Relaxed surfaces of Mo3Br8Hg2 (P-1)

Miller indices refer to the conventional cell with roughly a = 10.2 Å, b = 10.0 Å, c = 9.4 Å, alpha = 81.5°, beta = 76.7°, gamma = 121.8°. A slab's termination, or an adsorbate's site, needn't be the most stable one. Unless it was free, the lattice is the bulk crystal's, which may come from another functional.

A (10-1) slab (48 Br, 12 Hg and 18 Mo atoms), relaxed in r2SCAN+rVV10 with the first 38 atoms held:
78
Lattice="9.9522 0 0 4.2119 14.8865 0 0 0 31.8484" pbc="T T F"
Br 13.405 13.333 12.247
Mo 4.548 7.457 12.532
Br 6.775 1.206 13.347
Br 9.16 6.125 13.36
Hg 5.955 12.633 13.403
Br 9.802 12.64 13.396
Br 3.076 0.302 13.531
Br 5.461 5.221 13.544
Br 6.646 8.673 13.495
Hg 10.493 8.68 13.488
Mo 11.899 13.856 14.359
Br 3.042 7.98 14.644
Br 2.165 4.229 14.651
Mo 9.472 14.695 14.937
Br 9.751 0.218 15.28
Br 12.726 11.59 15.406
Hg 5.96 11.066 15.493
Mo 7.363 1.075 15.893
Br 8.235 3.569 15.942
Br 9.484 9.961 15.906
Mo 10.355 12.456 15.955
Br 4.992 1.941 16.442
Hg 1.807 2.465 16.355
Br 7.968 13.312 16.569
Mo 12.458 13.722 16.912
Br 4.724 5.551 17.205
Br 5.601 9.302 17.197
Mo 10.031 14.561 17.49
Br 12.258 8.31 18.304
Br 4.69 13.229 18.317
Hg 1.812 0.898 18.445
Hg 7.226 4.851 18.36
Br 11.073 4.858 18.353
Br 7.917 0.891 18.452
Br 8.559 7.406 18.488
Br 10.943 12.325 18.502
Mo 3.218 6.074 19.316
Br 4.313 0.197 19.601
Br 8.028 6.257 7.314
Br 4.408 5.495 8.414
Br 5.581 8.979 8.381
Br 11.807 8.126 8.507
Hg 10.45 5.676 8.641
Mo 6.463 6.74 9.419
Br 10.685 11.841 9.515
Mo 4.033 7.58 9.958
Hg 10.841 3.63 10.216
Br 8.513 8.007 10.352
Br 7.292 4.481 10.491
Mo 6.11 8.851 10.943
Br 3.901 2.976 10.964
Mo 4.886 5.352 10.999
Br 6.974 11.349 11.001
Hg 10.493 10.266 11.41
Br 3.73 9.71 11.458
Br 2.484 6.24 11.58
Br 10.086 1.857 11.754
Mo 6.986 6.615 11.974
Mo 10.733 6.916 19.875
Br 7.633 11.673 20.095
Br 5.283 7.291 20.268
Hg 7.226 3.264 20.439
Br 4.036 3.821 20.39
Br 0.792 2.182 20.847
Mo 2.88 8.178 20.849
Mo 1.656 4.68 20.905
Br 3.866 10.554 20.884
Br 10.426 9.05 21.357
Br 9.206 5.524 21.496
Hg 6.877 9.901 21.632
Mo 3.733 5.951 21.89
Br 7.034 1.69 22.333
Mo 11.256 6.791 22.43
Hg 7.269 7.855 23.207
Br 5.912 5.404 23.342
Br 3.358 8.036 23.435
Br 2.186 4.551 23.468
Br 9.691 7.274 24.535

A (001) slab (32 Br, 8 Hg and 12 Mo atoms), relaxed in r2SCAN+rVV10:
52
Lattice="9.9522 0 0 -4.4695 8.6629 0 0 0 30.8022" pbc="T T F"
Br 1.935 8.103 7.2
Br 6.771 5.159 7.938
Br -0.81 2.268 8.601
Br 3.058 4.51 8.603
Br -1.749 8.6 8.715
Hg 1.77 7.907 9.651
Hg 1.706 2.335 9.97
Br 5.568 2.358 9.975
Mo 5.243 4.927 10.047
Mo 7.666 3.909 10.055
Br -0.221 5.46 10.075
Mo -2.609 6.516 10.101
Br 4.97 7.535 10.059
Br 8.498 2.658 12.211
Mo 6.129 3.683 12.169
Br 3.74 4.734 12.176
Mo -1.72 5.268 12.217
Mo 5.804 6.286 12.213
Br -2.051 7.835 12.301
Hg 1.832 7.889 12.263
Hg 1.719 2.287 12.583
Br 5.268 1.614 13.569
Br 0.471 5.668 13.627
Br 4.31 7.929 13.652
Br 6.723 5.041 14.325
Br 1.401 1.813 14.992
Br 3.424 4.877 15.81
Br 8.054 1.649 16.477
Br 4.355 1.022 17.175
Br -0.443 5.076 17.233
Br 5.998 7.424 17.15
Hg 3.106 4.403 18.219
Hg -1.477 7.464 18.539
Br 2.407 7.518 18.502
Mo 8.974 0.404 18.589
Mo 6.545 1.422 18.585
Br 1.086 1.956 18.626
Mo -1.303 3.007 18.633
Br 6.279 4.032 18.591
Mo 7.434 0.173 20.701
Br 5.047 1.229 20.728
Mo 7.111 2.781 20.747
Br 5.338 7.818 20.743
Mo -0.417 1.763 20.755
Br -0.743 4.332 20.827
Hg 3.119 4.355 20.832
Hg -1.414 7.446 21.151
Br 2.105 6.753 22.087
Br 1.767 2.179 22.199
Br 5.635 4.421 22.201
Br 8.007 1.531 22.865
Br -1.579 7.25 23.602

A (3-20) slab (64 Br, 16 Hg and 24 Mo atoms), relaxed in r2SCAN+rVV10 with the first 60 atoms held:
104
Lattice="9.3141 0 0 0.1417 23.936 0 0 0 31.1661" pbc="T T F"
Mo 4.089 22.959 11.863
Mo 1.555 23.592 11.969
Br 6.46 2.97 12.077
Hg 8.792 3.805 12.169
Hg 0.356 9.897 12.408
Br 2.688 10.732 12.501
Mo 7.734 14.046 12.608
Br 3.232 1.396 12.68
Mo 5.201 14.679 12.715
Hg 7.247 9.038 12.874
Br 7.491 18.979 13.007
Br 0.227 15.763 13.357
Mo 7.01 16.421 13.481
Br 4.446 17.003 13.554
Br 2.498 21.835 13.622
Br 6.028 22.889 13.657
Br 3.786 4.869 13.879
Br 9.27 0.532 13.993
Br 7.169 6.449 14.215
Br 1.385 7.502 14.25
Br 8.751 12.335 14.318
Mo 6.187 12.916 14.391
Br 3.656 13.574 14.515
Br 5.706 10.358 14.865
Hg 5.95 20.3 14.998
Br 0.509 4.006 15.192
Mo 7.996 14.658 15.157
Mo 5.463 15.292 15.263
Br 1.195 18.605 15.371
Hg 3.527 19.44 15.464
Hg 4.264 1.597 15.702
Br 6.595 2.432 15.795
Mo 2.328 5.745 15.903
Mo 9.108 6.378 16.009
Br 7.281 17.031 15.974
Hg 1.84 0.737 16.168
Br 2.084 10.678 16.302
Br 4.134 7.462 16.651
Mo 1.603 8.12 16.775
Br 8.353 8.702 16.848
Br 6.405 13.534 16.916
Br 0.621 14.588 16.952
Br 7.835 20.505 17.173
Br 4.005 16.167 17.288
Br 1.904 22.084 17.509
Br 5.434 23.137 17.544
Br 3.344 4.034 17.612
Mo 0.781 4.615 17.685
Br 7.563 5.274 17.809
Br 0.299 2.057 18.159
Hg 0.543 11.999 18.293
Mo 2.589 6.358 18.451
Br 4.558 19.641 18.486
Mo 0.056 6.991 18.558
Br 5.102 10.304 18.666
Hg 7.434 11.139 18.758
Hg 8.313 17.232 18.997
Br 1.33 18.067 19.089
Mo 6.377 21.38 19.197
Mo 3.843 22.013 19.303
Br 5.36 21.196 7.54
Br 2.753 0.121 7.651
Br 8.692 22.996 7.769
Br 8.193 18.521 8.494
Br 1.994 20.596 8.588
Hg 5.704 18.507 8.686
Mo 3.833 22.296 9.336
Mo 1.287 22.951 9.421
Br 3.49 3.362 9.671
Hg 3.642 17.448 9.911
Br 5.501 0.095 10.051
Mo 2.97 0.756 10.167
Br 0.408 1.36 10.247
Br 9.235 13.008 10.816
Br 3.236 14.851 10.967
Br 6.799 15.816 10.955
Br 4.835 20.609 11.107
Mo 2.275 21.207 11.106
Br 9.061 21.851 11.242
Br 1.76 18.637 11.594
Hg 2.006 4.272 11.771
Br 5.887 12.33 11.853
Br 1.903 8.706 19.313
Hg 5.784 16.764 19.395
Br 6.03 2.399 19.572
Br 8.185 23.121 19.924
Br 2.955 0.428 20.059
Mo 5.657 23.765 20.06
Br 0.991 5.221 20.211
Br 4.555 6.186 20.199
Br 7.87 8.029 20.35
Br 7.382 19.676 20.919
Mo 4.82 20.28 20.999
Br 2.289 20.941 21.115
Hg 4.148 3.589 21.255
Br 4.301 17.675 21.495
Mo 6.645 22.022 21.745
Mo 4.099 22.677 21.83
Hg 2.086 2.53 22.48
Br 5.796 0.441 22.579
Br 8.911 2.516 22.672
Br 8.554 21.977 23.398
Br 5.038 20.915 23.515
Br 2.571 23.776 23.626

A (010) slab (32 Br, 8 Hg and 12 Mo atoms), relaxed in r2SCAN+rVV10:
52
Lattice="9.3141 0 0 2.5495 9.93 0 0 0 30.9203" pbc="T T F"
Br 7.71 8.434 6.901
Br 4.851 2.446 7.502
Hg 5.665 9.189 8.013
Br 4.701 5.871 8.899
Br 1.799 3.605 9.111
Hg 3.468 9.3 9.408
Br 10.755 7.462 9.673
Mo 4.348 3.449 9.781
Br 6.881 3.377 10.484
Br 4.052 0.997 10.701
Mo 2.833 5.403 10.694
Br 7.314 7.086 11.3
Mo 5.348 5.301 11.37
Mo 2.494 2.932 11.54
Br 0.515 1.133 11.594
Mo 5.021 2.834 12.241
Br 3.792 7.194 12.314
Br 10.293 4.859 12.449
Mo 3.498 4.743 13.152
Br 6.473 0.922 13.351
Br 6.05 4.698 13.778
Hg 7.177 8.661 13.75
Br 3.151 2.32 13.989
Hg 4.766 9.243 14.576
Br 8.715 6.811 15.262
Br 2.42 9.219 15.38
Br 9.302 3.041 15.54
Br 3.007 5.449 15.659
Hg 6.956 3.017 16.344
Br 6.022 0.01 16.931
Br 5.671 7.561 17.142
Hg 4.545 3.598 17.17
Br 2.699 1.407 17.569
Mo 8.224 7.517 17.768
Br 10.743 7.4 18.471
Br 7.93 5.066 18.606
Mo 6.701 9.426 18.679
Br 8.657 1.197 19.326
Mo 9.228 9.327 19.381
Br 4.408 5.173 19.62
Mo 6.374 6.958 19.55
Br 5.12 1.333 20.219
Mo 8.889 6.857 20.226
Br 4.841 8.882 20.436
Mo 7.374 8.811 21.139
Br 10.281 4.798 21.247
Hg 8.254 2.959 21.512
Br 9.923 8.655 21.81
Br 7.021 6.389 22.021
Hg 6.057 3.071 22.908
Br 6.871 9.813 23.418
Br 4.012 3.825 24.02

A (021) slab (48 Br, 12 Hg and 18 Mo atoms), relaxed in r2SCAN+rVV10 with the first 38 atoms held:
78
Lattice="10.2521 0 0 0.2975 17.2154 0 0 0 29.2492" pbc="T T F"
Br 1.578 1.096 11.42
Br 0.561 4.703 11.487
Br 4.13 6.136 11.704
Hg 8.195 8.618 12.141
Br 7.605 11.007 12.436
Br 1.094 8.164 12.461
Br 7.532 14.643 12.627
Br 1.021 11.8 12.652
Hg 0.431 14.188 12.947
Mo 2.068 5.889 13.308
Mo 3.508 8.073 13.372
Br 4.496 16.67 13.384
Hg 0.358 16.765 13.373
Br 7.767 0.888 13.601
Br 4.54 13.008 13.637
Br 6.75 4.496 13.668
Br 3.077 3.642 14.148
Mo 4.532 5.815 14.236
Br 5.938 8.03 14.32
Br 10.326 5.566 14.93
Mo 1.48 7.781 15.013
Br 2.935 9.954 15.101
Br 1.472 0.588 15.612
Br 9.514 9.1 15.581
Br 8.497 12.708 15.648
Mo 2.504 5.523 15.878
Mo 3.945 7.707 15.941
Hg 5.952 14.046 15.876
Br 1.813 14.141 15.866
Hg 5.879 16.623 16.302
Br 4.991 1.796 16.597
Br 9.03 16.168 16.623
Br 8.659 2.589 16.813
Br 4.918 5.432 16.788
Hg 8.069 4.977 17.108
Br 1.882 7.459 17.545
Br 5.451 8.893 17.762
Br 4.434 12.5 17.829
Br 3.025 13.945 7.399
Br 6.731 1.758 7.533
Br 0.292 3.138 7.489
Br 6.682 15.349 7.514
Hg 0.058 0.706 7.606
Hg 0.653 15.361 7.966
Br 3.452 0.226 8.298
Mo 5.873 0.07 9.228
Mo 4.665 15.125 9.155
Br 9.365 13.626 9.479
Br 5.644 12.859 9.992
Mo 7.129 15.006 10.066
Br 8.609 17.162 10.208
Br 2.68 14.816 10.8
Mo 4.11 17.015 10.855
Br 5.28 1.964 10.958
Br 4.183 9.733 11.58
Mo 5.113 14.743 11.72
Mo 6.572 16.907 11.788
Hg 8.525 6.045 12.111
Hg 7.739 7.551 17.138
Mo 9.989 13.904 17.461
Mo 1.196 16.068 17.529
Br 1.829 3.862 17.669
Br 0.732 11.632 18.291
Mo 2.199 13.796 18.394
Br 3.63 15.995 18.449
Br 7.953 13.649 19.041
Mo 9.433 15.805 19.183
Br 0.368 0.737 19.257
Br 7.196 17.185 19.77
Mo 10.391 13.525 20.021
Mo 1.645 15.686 20.094
Br 2.56 13.37 20.951
Hg 5.656 15.451 21.283
Hg 5.954 12.89 21.643
Br 9.533 11.837 21.716
Br 9.879 15.462 21.735
Br 5.72 10.458 21.761
Br 3.284 16.866 21.85

A (021) slab (80 Br, 20 Hg and 30 Mo atoms), relaxed in r2SCAN+rVV10 with the first 46 atoms held:
130
Lattice="10.2521 0 0 0.2975 17.2154 0 0 0 37.5716" pbc="T T F"
Br 1.472 0.588 15.612
Br 9.514 9.1 15.581
Br 8.497 12.708 15.648
Mo 2.504 5.523 15.878
Mo 3.945 7.707 15.941
Hg 5.952 14.046 15.876
Br 1.813 14.141 15.866
Hg 5.879 16.623 16.302
Br 4.991 1.796 16.597
Br 9.03 16.168 16.623
Br 8.659 2.589 16.813
Br 4.918 5.432 16.788
Hg 8.069 4.977 17.108
Br 1.882 7.459 17.545
Hg 7.996 7.554 17.535
Mo 10.003 13.894 17.469
Mo 1.191 16.077 17.533
Br 1.927 3.797 17.798
Br 5.451 8.893 17.762
Br 4.434 12.5 17.829
Br 0.761 11.646 18.309
Mo 2.215 13.82 18.397
Br 3.622 16.034 18.481
Br 8.01 13.57 19.091
Mo 9.416 15.785 19.174
Br 0.322 0.743 19.262
Br 7.198 17.104 19.742
Br 5.884 3.497 19.81
Br 9.408 8.592 19.774
Hg 3.338 4.835 20.037
Br 9.452 4.93 20.027
Mo 10.44 13.527 20.039
Mo 1.628 15.711 20.103
Hg 3.265 7.412 20.463
Br 6.416 6.957 20.784
Br 2.675 9.801 20.758
Br 2.602 13.436 20.949
Br 6.343 10.593 20.974
Hg 5.753 12.982 21.27
Mo 7.39 4.683 21.63
Mo 8.83 6.866 21.694
Br 9.818 15.464 21.706
Hg 5.68 15.559 21.696
Br 3.134 16.897 21.923
Br 1.821 3.289 21.991
Br 9.862 11.801 21.959
Br 3.009 14.209 7.336
Br 0.331 3.368 7.524
Br 6.661 15.578 7.481
Hg 0.069 0.937 7.616
Br 6.758 1.982 7.64
Hg 0.602 15.582 7.946
Br 3.459 0.454 8.364
Mo 4.651 15.313 9.128
Mo 5.886 0.236 9.271
Br 9.354 13.765 9.35
Br 5.6 13.01 9.871
Mo 7.121 15.132 10.014
Br 8.33 0.051 10.235
Br 2.676 14.964 10.775
Mo 4.131 17.144 10.9
Br 5.327 2.067 11.074
Br 1.602 1.213 11.518
Br 0.394 4.661 11.552
Br 4.295 9.694 11.583
Br 4.05 6.104 11.666
Mo 5.116 14.832 11.678
Hg 7.798 8.654 11.757
Mo 6.6 16.97 11.813
Br 7.784 11.105 11.868
Hg 8.436 6.143 11.955
Br 1.087 8.18 12.458
Br 1.102 11.835 12.527
Br 7.545 14.644 12.545
Hg 0.468 14.19 12.938
Mo 2.042 5.888 13.316
Mo 3.52 8.061 13.367
Br 4.535 16.718 13.411
Hg 0.373 16.761 13.396
Br 6.767 4.501 13.649
Br 4.56 13.068 13.578
Br 7.797 0.879 13.668
Br 3.056 3.638 14.149
Mo 4.515 5.805 14.222
Br 5.963 7.99 14.342
Br 10.316 5.576 14.964
Mo 1.481 7.787 15.013
Br 2.943 9.953 15.092
Br 8.391 2.436 22.48
Mo 9.853 4.602 22.558
Br 1.018 6.813 22.607
Br 5.371 4.399 23.23
Mo 6.819 6.584 23.349
Br 8.279 8.752 23.423
Br 4.567 7.888 23.922
Br 3.537 11.51 23.904
Br 7.072 16.536 23.994
Mo 7.815 4.328 24.204
Hg 1.007 12.844 24.176
Br 7.097 12.887 24.16
Mo 9.292 6.501 24.255
Hg 0.912 15.415 24.634
Br 10.232 0.554 25.044
Br 4.087 14.961 25.026
Br 10.248 4.209 25.113
Hg 2.899 6.247 25.616
Br 3.551 1.284 25.703
Hg 3.536 3.735 25.814
Mo 5.032 12.635 25.759
Br 7.285 6.285 25.905
Mo 6.516 14.773 25.893
Br 7.04 2.695 25.988
Br 0.688 7.728 26.019
Br 9.732 11.176 26.054
Br 6.007 10.322 26.498
Mo 7.501 12.461 26.671
Br 8.956 14.641 26.797
Br 3.005 12.338 27.337
Mo 4.511 14.473 27.557
Br 6.031 16.594 27.701
Br 2.278 15.839 28.221
Mo 5.449 12.153 28.3
Mo 6.981 14.292 28.444
Br 7.876 11.936 29.207
Hg 0.777 14.023 29.626
Br 4.576 10.407 29.932
Br 0.751 9.021 30.048
Hg 1.013 11.453 29.956
Br 4.971 14.027 30.091
Br 8.623 15.396 30.236

A (110) slab (48 Br, 12 Hg and 18 Mo atoms), relaxed in r2SCAN+rVV10 with the first 46 atoms held:
78
Lattice="9.3141 0 0 1.1917 17.6595 0 0 0 32.2212" pbc="T T F"
Br 7.349 9.637 11.755
Hg 3.198 5.848 12.049
Mo 5.305 1.215 12.095
Br 7.244 2.863 12.808
Br 0.965 0.225 12.875
Br 1.053 11.707 12.957
Br 4.416 14.986 13.114
Mo 4.688 17.532 13.444
Br 3.714 2.45 13.778
Br 4.304 9.434 13.796
Br 6.65 6.578 13.978
Br 7.251 17.254 13.96
Mo 6.868 9.156 14.312
Br 7.14 11.702 14.642
Br 1.188 14.981 14.799
Br 3.12 6.165 14.948
Br 9.399 8.804 14.881
Hg 8.171 14.594 15.545
Hg 7.166 3.18 15.707
Mo 5.059 7.814 15.661
Br 3.863 12.615 15.922
Mo 5.321 10.412 16.008
Br 4.206 17.051 16.001
Br 8.707 0.847 16.22
Mo 7.593 7.486 16.213
Br 9.051 5.283 16.3
Hg 5.748 14.718 16.515
Mo 7.854 10.084 16.561
Hg 4.743 3.304 16.676
Br 3.514 9.094 17.34
Br 9.794 11.733 17.273
Br 2.411 2.917 17.422
Br 5.774 6.196 17.579
Mo 6.046 8.741 17.909
Br 6.263 11.32 18.243
Br 5.662 0.644 18.261
Br 8.609 8.464 18.425
Br 9.2 15.448 18.443
Mo 8.226 0.366 18.777
Br 8.498 2.912 19.107
Br 1.443 0.014 19.346
Br 2.546 6.191 19.264
Br 5.669 15.035 19.413
Mo 7.609 16.683 20.126
Hg 9.715 12.05 20.172
Br 5.564 8.261 20.466
Br 4.889 0.584 7.399
Br 1.757 0.644 9.337
Br 5.257 15.382 9.49
Br 7.58 6.334 9.684
Mo 4.324 0.297 9.841
Br 4.606 2.878 10.201
Br 8.061 17.597 10.432
Br 1.871 14.871 10.594
Hg 5.429 6.42 10.848
Mo 3.7 16.621 11.194
Hg 5.759 12.064 11.484
Mo 2.775 1.563 11.553
Br 1.341 3.92 11.608
Mo 6.226 16.281 11.739
Hg 3.155 12.326 11.772
Br 7.7 14.054 11.852
Br 5.213 3.844 20.369
Hg 0.444 5.572 20.449
Mo 6.688 1.617 20.482
Br 2.258 13.978 20.613
Hg 7.154 5.834 20.737
Mo 10.138 16.335 20.669
Mo 9.213 1.277 21.027
Hg 7.485 11.478 21.374
Br 1.728 3.027 21.628
Br 4.853 0.301 21.789
Br 8.307 15.02 22.021
Mo 8.59 17.601 22.38
Br 5.333 11.564 22.538
Br 7.657 2.516 22.731
Br 1.843 17.254 22.884
Br 8.024 17.314 24.822

A (110) slab (80 Br, 20 Hg and 30 Mo atoms), relaxed in r2SCAN+rVV10 with the first 52 atoms held:
130
Lattice="9.3141 0 0 1.1917 17.6595 0 0 0 41.1514" pbc="T T F"
Br 8.707 0.847 16.22
Mo 7.593 7.486 16.213
Br 9.051 5.283 16.3
Hg 5.748 14.718 16.515
Mo 7.854 10.084 16.561
Hg 4.743 3.304 16.676
Br 3.514 9.094 17.34
Br 9.794 11.733 17.273
Br 2.411 2.917 17.422
Br 5.774 6.196 17.579
Mo 6.046 8.741 17.909
Br 6.263 11.32 18.243
Br 5.662 0.644 18.261
Br 8.609 8.464 18.425
Br 9.2 15.448 18.443
Mo 8.226 0.366 18.777
Br 8.498 2.912 19.107
Br 1.443 0.014 19.346
Br 2.546 6.191 19.264
Br 5.669 15.035 19.413
Hg 9.529 5.803 20.01
Mo 7.609 16.683 20.126
Hg 9.715 12.05 20.172
Br 5.221 3.825 20.387
Mo 6.679 1.622 20.473
Br 5.564 8.261 20.466
Br 1.943 9.717 20.685
Mo 10.142 16.356 20.678
Br 2.286 14.152 20.765
Mo 9.212 1.294 21.026
Hg 7.105 5.928 20.98
Hg 7.292 12.174 21.141
Br 1.837 2.943 21.738
Br 4.872 0.304 21.805
Br 4.961 11.787 21.887
Br 8.323 15.065 22.044
Mo 8.595 17.611 22.374
Br 7.621 2.53 22.708
Br 8.211 9.514 22.726
Br 1.243 6.658 22.908
Br 1.845 17.333 22.891
Mo 1.461 9.236 23.242
Br 1.733 11.782 23.573
Br 5.095 15.06 23.73
Br 3.993 8.883 23.811
Br 7.027 6.245 23.878
Hg 2.764 14.673 24.475
Hg 1.759 3.26 24.637
Mo 8.966 7.893 24.591
Mo 9.228 10.491 24.938
Br 7.77 12.695 24.852
Br 8.113 17.13 24.931
Br 5.011 0.565 7.414
Br 1.875 0.627 9.337
Br 5.369 15.367 9.494
Br 7.705 6.251 9.716
Mo 4.436 0.279 9.854
Br 4.714 2.845 10.205
Br 8.173 17.591 10.459
Br 1.969 14.897 10.574
Hg 5.561 6.212 10.896
Mo 3.803 16.6 11.195
Hg 5.886 12.29 11.433
Hg 3.292 12.053 11.468
Mo 2.877 1.537 11.562
Br 1.382 3.803 11.6
Mo 6.332 16.266 11.749
Br 7.189 9.568 11.751
Br 7.865 14.046 11.825
Br 1.053 11.134 11.937
Mo 5.405 1.2 12.118
Hg 3.348 5.557 12.09
Br 7.343 2.865 12.85
Br 1.059 0.213 12.881
Br 4.518 14.958 13.116
Mo 4.781 17.509 13.446
Br 3.813 2.424 13.81
Br 4.263 9.484 13.814
Br 6.635 6.564 13.977
Br 7.339 17.222 13.977
Mo 6.843 9.154 14.31
Br 7.147 11.696 14.63
Br 1.16 14.735 14.645
Br 3.119 6.158 14.922
Br 9.388 8.816 14.853
Hg 8.179 14.556 15.571
Hg 7.16 3.176 15.694
Mo 5.052 7.82 15.659
Mo 5.318 10.418 16.016
Br 3.87 12.617 15.953
Br 4.225 17.026 15.999
Mo 2.189 7.56 25.135
Br 3.281 0.951 25.152
Br 3.637 5.361 25.198
Mo 2.455 10.157 25.492
Hg 9.661 14.801 25.458
Hg 8.641 3.422 25.581
Br 4.388 11.82 26.23
Br 7.432 9.161 26.298
Br 6.347 3.243 26.507
Br 9.674 6.281 26.522
Mo 0.664 8.824 26.842
Br 0.168 0.756 27.175
Br 0.872 11.413 27.175
Br 3.244 8.493 27.338
Br 3.693 15.553 27.341
Mo 2.726 0.469 27.705
Br 2.989 3.019 28.035
Br 5.256 0.105 28.27
Br 9.477 15.112 28.302
Mo 2.102 16.778 29.034
Hg 4.159 12.42 29.062
Br 6.453 6.843 29.215
Br 8.955 3.931 29.326
Mo 1.175 1.711 29.402
Br 9.632 8.409 29.4
Br 6.125 14.175 29.552
Mo 4.63 16.441 29.59
Hg 1.621 5.688 29.719
Hg 4.214 5.924 29.683
Mo 3.704 1.377 29.957
Hg 1.946 11.765 30.255
Br 5.538 3.08 30.578
Br 8.648 0.386 30.692
Br 2.793 15.133 30.946
Mo 1.879 0.039 31.298
Br 9.115 11.726 31.435
Br 2.137 2.611 31.657
Br 5.632 17.351 31.814
Br 2.495 17.413 33.737

A (101) slab (32 Br, 8 Hg and 12 Mo atoms), relaxed in r2SCAN+rVV10 with the first 28 atoms held:
52
Lattice="9.9522 0 0 -3.1988 9.9377 0 0 0 31.6232" pbc="T T F"
Mo 1.049 9.935 11.68
Mo 7.233 2.034 12.517
Mo 3.476 9.415 12.557
Br 2.743 1.72 12.949
Br -0.535 3.47 12.913
Br 4.982 7.344 13.223
Mo 5.13 1.166 13.845
Br 5.718 3.715 13.802
Hg -2.469 8.545 13.842
Br 1.378 8.538 13.836
Br 7.501 0.677 14.747
Br 2.423 4.887 14.716
Hg 0.735 0.8 15.264
Br -1.46 6.22 15.286
Br 4.259 1.287 16.337
Hg 2.064 6.707 16.359
Br 0.376 2.62 16.907
Br 5.25 6.83 16.877
Br 7.033 3.792 17.821
Mo 7.621 6.341 17.778
Br -1.778 8.907 17.787
Hg 2.069 8.9 17.781
Br 7.77 0.163 18.4
Br 3.334 4.038 18.71
Br 0.056 5.788 18.674
Mo 5.518 5.474 19.106
Mo 6.077 8.03 19.066
Mo -1.448 7.51 19.943
Br 1.026 0.222 6.541
Br 7.337 0.743 7.993
Hg 0.425 1.715 8.391
Br 3.95 1.335 9.458
Br 6.862 3.452 10.34
Mo 6.357 0.868 10.356
Br 2.585 8.251 10.399
Hg 0.786 3.249 10.469
Br 3.246 4.602 10.966
Br 8.756 0.318 11.258
Br -1.127 8.44 11.286
Mo 4.8 2.551 11.637
Mo 7.951 4.957 19.986
Br 0.728 9.005 20.337
Br 3.995 7.19 20.365
Br -0.447 2.905 20.657
Hg 2.013 4.258 21.154
Br 6.968 9.194 21.224
Br 5.889 4.055 21.283
Mo 6.395 6.639 21.267
Br -1.151 6.173 22.165
Hg 2.374 5.792 23.232
Br 5.415 6.764 23.63
Br 1.773 7.286 25.082

A (1-10) slab (32 Br, 8 Hg and 12 Mo atoms), relaxed in r2SCAN+rVV10 with the first 18 atoms held:
52
Lattice="9.3141 0 0 3.9073 8.9306 0 0 0 30.7454" pbc="T T F"
Br 9.779 8.736 11.685
Mo 2.494 4.476 12.422
Br 1.551 2.233 13.31
Br 7.335 3.199 13.731
Br 9.989 5.83 13.724
Br 6.761 7.516 13.744
Hg 7.413 0.298 14.023
Hg 4.43 8.258 14.138
Br 3.952 4.543 14.626
Br 9.436 8.617 16.119
Hg 8.958 4.902 16.607
Hg 2.067 3.931 16.723
Br 2.145 1.03 17.014
Br 6.626 5.644 17.001
Br 3.399 7.33 17.021
Br 7.929 1.997 17.436
Mo 10.894 8.684 18.324
Br 3.608 4.424 19.06
Br 5.142 1.219 7.302
Hg 7.602 0.909 7.525
Br 7.97 3.939 7.465
Br 2.056 3.001 8.157
Hg 4.26 8.409 8.249
Br 4.716 5.692 8.256
Br 10.413 6.532 8.602
Mo 9.514 4.262 9.512
Mo 2.735 4.866 9.827
Br 2.284 0.042 10.213
Br 8.54 2.023 10.516
Mo 1.781 2.595 10.724
Br 7.713 5.589 10.849
Br 4.312 3.173 11.056
Mo 10.239 6.174 11.183
Br 3.484 6.711 11.482
Mo 9.279 3.914 12.102
Mo 0.201 0.316 18.644
Br 9.904 6.449 19.263
Mo 3.149 6.986 19.562
Br 5.168 1.057 19.689
Br 5.674 7.571 19.896
Mo 7.699 1.634 20.021
Br 10.254 2.207 20.23
Br 7.196 4.187 20.533
Mo 10.653 8.294 20.919
Mo 13.188 8.898 21.234
Br 2.974 6.628 22.144
Hg 9.127 4.751 22.496
Br 8.671 7.468 22.489
Br 7.424 1.229 22.589
Hg 1.878 3.321 23.22
Br 1.51 0.291 23.28
Br 4.339 3.01 23.444
